Relaxed structures: amorphous SiO2/HfO2 with an oxide layer of 75% Gd and 25% La

Each slab has the added oxide between SiO2 below and HfO2 above. Learned potentials melted, quenched and relaxed it. DFT then relaxed only its middle, for up to 12 steps.

A slab (Gd6Hf24La2O108Si24), relaxed in r2SCAN:
164
Lattice="10.5 0 0 0 10.5 0 0 0 29" pbc="T T F"
O 7.371 4.934 5.136
O 4.651 5.591 5.108
O 2.756 3.813 5.344
O 6.246 7.569 5.322
O 1.428 1.684 5.383
O 9.384 2.866 5.378
O 9.777 0.232 5.647
Si 6.162 5.963 5.625
O 4.251 1.66 5.81
Si 3.29 5.213 5.926
O 2.093 6.323 5.939
O 6.211 10.37 5.949
Si 10.389 1.69 5.951
Si 2.782 2.344 6.032
O 6.855 2.518 5.987
Si 8.045 3.649 5.964
O 8.3 8.687 6.096
O 0.492 8.458 6.286
Si 6.706 8.83 6.268
Si 5.757 1.38 6.423
Si 9.676 9.382 6.531
Si 1.117 7.121 6.977
O 6.214 5.723 7.23
O 8.59 4.231 7.404
O 3.717 4.89 7.457
O 10.267 6.33 7.463
O 10.495 1.789 7.583
O 2.528 2.356 7.651
O 6.161 8.542 7.765
O 5.701 1.542 8.036
O 9.468 9.701 8.102
Si 9.78 4.975 8.229
O 2.06 7.514 8.248
O 0.676 4.146 8.268
Si 5.046 5.304 8.262
Si 1.121 2.605 8.425
O 5.542 4.02 9.073
O 4.754 6.633 9.157
Si 5.743 7.951 9.202
Si 5.712 2.432 9.42
O 9.243 5.152 9.729
Si 1.492 8.073 9.695
Si 9.731 9.997 9.668
O 0.818 9.548 9.769
O 1.536 2.012 9.871
O 7.055 7.417 9.959
O 4.969 9.128 10.037
O 9.337 0.95 10.217
O 4.302 2.138 10.191
O 0.435 7 10.182
O 7.017 2.165 10.323
O 8.897 9.01 10.63
Si 2.855 1.769 10.833
O 2.713 8.078 10.76
Si 10.056 5.875 10.932
Si 3.781 9.249 11.137
O 3.028 0.177 11.243
Si 7.949 7.881 11.219
Si 8.266 1.651 11.326
O 5.994 4.995 11.605
O 8.909 6.678 11.808
La 3.588 4.885 11.868
O 0.53 5.046 11.851
O 2.588 2.809 12.025
O 9.145 2.753 12.138
O 7.644 0.597 12.372
O 6.878 8.273 12.38
O 4.302 8.794 12.603
Si 6.416 5.137 13.119
Gd 0.36 3.408 13.343
Si 5.541 8.013 13.293
O 5.219 6.403 13.491
O 9.381 8.751 13.502
O 2.487 5.02 13.711
O 5.852 3.766 13.825
O 7.657 5.727 13.968
O 1.367 1.603 14.212
Gd 0.738 9.876 14.249
Gd 7.679 10.036 14.231
Hf 9.443 6.919 14.315
O 0.888 7.571 14.734
O 5.93 8.607 14.72
O 10.384 5.146 15.025
O 4.475 1.866 15.061
Si 5.852 2.723 15.1
O 7.154 1.739 15.232
Hf 1.886 5.854 15.368
O 9.573 10.383 15.6
Hf 2.622 1.769 15.724
O 3.418 7.013 15.823
La 5.713 6.372 16.023
O 8.76 7.568 16.001
O 2.125 10.3 15.952
O 2.458 3.829 16.15
O 9.96 2.654 16.257
O 5.853 3.771 16.346
Hf 8.557 1.454 16.826
O 7.463 10.098 16.979
Gd 3.039 8.746 17.194
Gd 9.784 4.502 17.336
Hf 9.427 9.052 17.261
O 1.371 5.733 17.533
O 5.141 7.817 17.693
O 7.51 5.559 17.764
O 4.586 10.323 17.8
O 2.64 1.868 17.86
O 4.476 5.293 17.93
O 7.874 2.832 18.117
Hf 2.72 3.99 18.149
O 0.581 8.279 18.086
O 9.691 0.403 18.24
Hf 6.232 3.944 18.311
Hf 6.299 9.332 18.439
O 8.246 8.377 18.72
O 0.817 3.523 18.752
O 4.604 2.963 18.989
Gd 0.842 1.418 19.209
Hf 4.241 1.032 19.336
Hf 1.125 6.72 19.301
O 2.865 7.798 19.257
Hf 4.49 6.671 19.44
Hf 7.784 6.62 19.484
O 9.699 5.859 19.63
O 6.007 0.149 19.904
O 2.575 0.177 19.944
O 6.189 5.229 19.946
O 2.664 5.314 19.877
O 6.123 7.82 19.911
O 4.374 1.298 21.549
O 7.883 1.301 21.547
O 7.881 6.552 21.549
O 0.88 1.3 21.555
O 0.88 6.548 21.552
O 4.378 6.549 21.552
O 0.878 4.026 21.745
O 4.375 4.027 21.741
O 7.877 4.029 21.742
O 0.88 9.275 21.743
O 4.376 9.277 21.747
O 7.88 9.281 21.743
Hf 2.627 5.147 22.036
Hf 6.127 5.146 22.035
Hf 9.627 5.146 22.035
Hf 2.628 10.396 22.041
Hf 6.128 10.395 22.034
Hf 9.631 10.397 22.036
Hf 0.877 2.562 23.137
Hf 4.376 2.561 23.13
Hf 7.878 2.56 23.13
Hf 0.878 7.811 23.134
Hf 4.378 7.81 23.135
Hf 7.879 7.813 23.131
O 2.629 1.272 23.509
O 6.129 1.271 23.5
O 9.628 1.272 23.507
O 2.627 6.521 23.507
O 6.129 6.522 23.503
O 9.628 6.523 23.503
O 2.628 3.714 23.563
O 6.125 3.711 23.556
O 9.625 3.712 23.56
O 2.626 8.963 23.567
O 6.128 8.962 23.56
O 9.629 8.964 23.561

A slab (Gd6Hf24La2O108Si24), relaxed in r2SCAN:
164
Lattice="10.5 0 0 0 10.5 0 0 0 30" pbc="T T F"
O 0.847 8.879 5.481
O 0.932 1.259 5.697
O 0.265 6.257 5.808
O 2.784 7.264 5.823
Si 1.23 7.497 6.251
Si 0.783 10.255 6.332
O 1.045 3.868 6.402
O 5.348 8.243 6.433
O 8.918 4.305 6.47
O 4.71 5.647 6.561
Si 10.377 4.962 6.715
Si 4.135 7.156 6.68
Si 1.398 2.364 6.826
O 9.794 10.191 6.928
O 8.168 1.87 7.052
O 2.973 2.084 7.127
O 4.761 0.127 7.218
O 6.418 3.913 7.248
Si 7.937 3.423 7.425
O 7.31 9.97 7.433
O 2.071 10.156 7.35
Si 5.804 9.42 7.501
Si 8.584 0.428 7.675
Si 3.33 0.616 7.757
Si 5.347 4.935 7.877
O 1.03 7.616 7.881
O 0.608 2.029 8.207
O 3.703 7.353 8.239
O 10.328 5.417 8.277
O 4.253 4.157 8.786
O 5.888 6.121 8.899
O 8.192 3.64 8.998
Si 0.256 6.779 9.046
O 5.713 8.797 9.005
O 9.165 0.664 9.197
Si 4.938 7.411 9.296
O 3.46 0.611 9.364
Si 10.384 1.642 9.621
O 9.534 7.532 9.811
O 2.506 2.789 10.169
Si 3.874 3.63 10.243
O 1.353 6.329 10.232
O 0.979 0.773 10.478
Si 2.588 1.208 10.594
O 9.905 2.858 10.6
Si 8.568 3.804 10.562
O 4.333 7.28 10.729
O 5.107 2.728 10.781
O 8.767 5.366 10.972
Si 8.771 6.975 11.155
O 3.473 4.833 11.26
O 7.312 7.694 11.375
Si 2.111 5.716 11.54
O 2.34 9.073 11.484
O 7.441 3.327 11.623
Si 3.527 8.128 11.86
O 3.067 1.066 12.089
Si 6.086 2.518 12.071
O 9.068 10.435 12.197
O 6.591 1.015 12.424
O 1.045 4.836 12.39
O 9.697 7.34 12.459
O 2.807 6.81 12.604
O 4.862 8.764 12.568
Gd 0.664 10.087 12.573
Si 6.381 8.144 12.661
Si 7.859 0.256 13.169
O 5.233 3.054 13.351
O 6.22 6.842 13.6
O 7.148 9.265 13.594
O 1.051 1.113 13.962
Si 1.076 4.724 14.029
Gd 3.033 2 14.082
Gd 4.763 5.219 14.101
Si 9.961 7.354 14.064
O 2.628 4.346 14.377
O 8.253 1.04 14.54
O 0.537 6.209 14.526
O 0.025 8.798 14.51
O 10.495 3.749 14.717
O 8.679 7.111 15.027
O 4.104 0.74 15.569
O 6.152 4.194 15.588
Gd 10.361 1.689 15.677
Gd 6.619 7.805 15.676
La 6.383 1.881 15.971
O 4.876 6.432 15.964
O 2.036 2.263 16.289
La 9.258 5.148 16.434
O 7.909 9.461 16.618
Hf 9.919 8.858 16.654
O 0.943 10.234 16.66
O 8.682 2.695 17.013
Hf 2.86 0.364 17.088
Hf 5.554 5.067 17.311
O 7.229 6.357 17.337
O 10.074 7.175 17.532
O 0.666 4.686 17.631
O 5.771 0.415 17.866
O 5.643 3.085 17.909
Hf 2.155 3.475 17.889
O 3.608 4.932 18.027
O 3.437 9.236 18.019
O 9.505 9.647 18.516
Hf 7.445 10.046 18.534
O 3.214 1.732 18.631
O 0.431 2.112 18.585
O 8.695 4.806 18.914
Hf 8.957 2.747 19.027
O 6.915 8.362 19.275
O 7.45 1.461 19.445
Hf 5.213 1.759 19.427
O 5.851 5.55 19.363
Hf 7.567 6.506 19.381
Gd 0.34 5.594 19.678
O 1.538 7.688 19.815
O 2.079 4.026 19.901
Hf 3.296 8.938 19.944
Hf 3.88 5.213 20.044
Hf 0.065 9.022 20.091
O 1.742 10.31 20.062
Hf 1.144 1.737 20.42
O 9.409 7.235 20.436
O 4.513 0.093 20.474
O 4.646 3.458 20.538
O 4.149 7.172 20.531
O 9.978 0.443 20.632
O 10.079 3.421 20.583
O 2.965 1.914 22.169
O 8.212 1.913 22.165
O 2.96 5.406 22.171
O 8.209 5.406 22.172
O 2.963 8.905 22.172
O 8.211 8.903 22.171
O 0.237 1.909 22.366
O 5.489 1.908 22.361
O 0.235 5.408 22.374
O 5.486 5.407 22.368
O 0.237 8.905 22.369
O 5.487 8.906 22.366
Hf 4.375 0.158 22.654
Hf 9.625 0.158 22.652
Hf 4.371 3.657 22.654
Hf 9.622 3.657 22.658
Hf 4.372 7.155 22.655
Hf 9.622 7.157 22.661
Hf 6.959 1.908 23.749
Hf 1.709 1.908 23.753
Hf 1.708 5.406 23.758
Hf 6.957 5.406 23.756
Hf 1.708 8.906 23.756
Hf 6.957 8.905 23.753
O 3.002 0.159 24.124
O 8.251 0.16 24.119
O 3 3.657 24.127
O 8.251 3.656 24.129
O 2.999 7.156 24.126
O 8.249 7.157 24.131
O 0.562 0.158 24.179
O 5.812 0.159 24.179
O 0.56 3.655 24.185
O 5.81 3.656 24.179
O 0.559 7.159 24.189
O 5.809 7.158 24.181
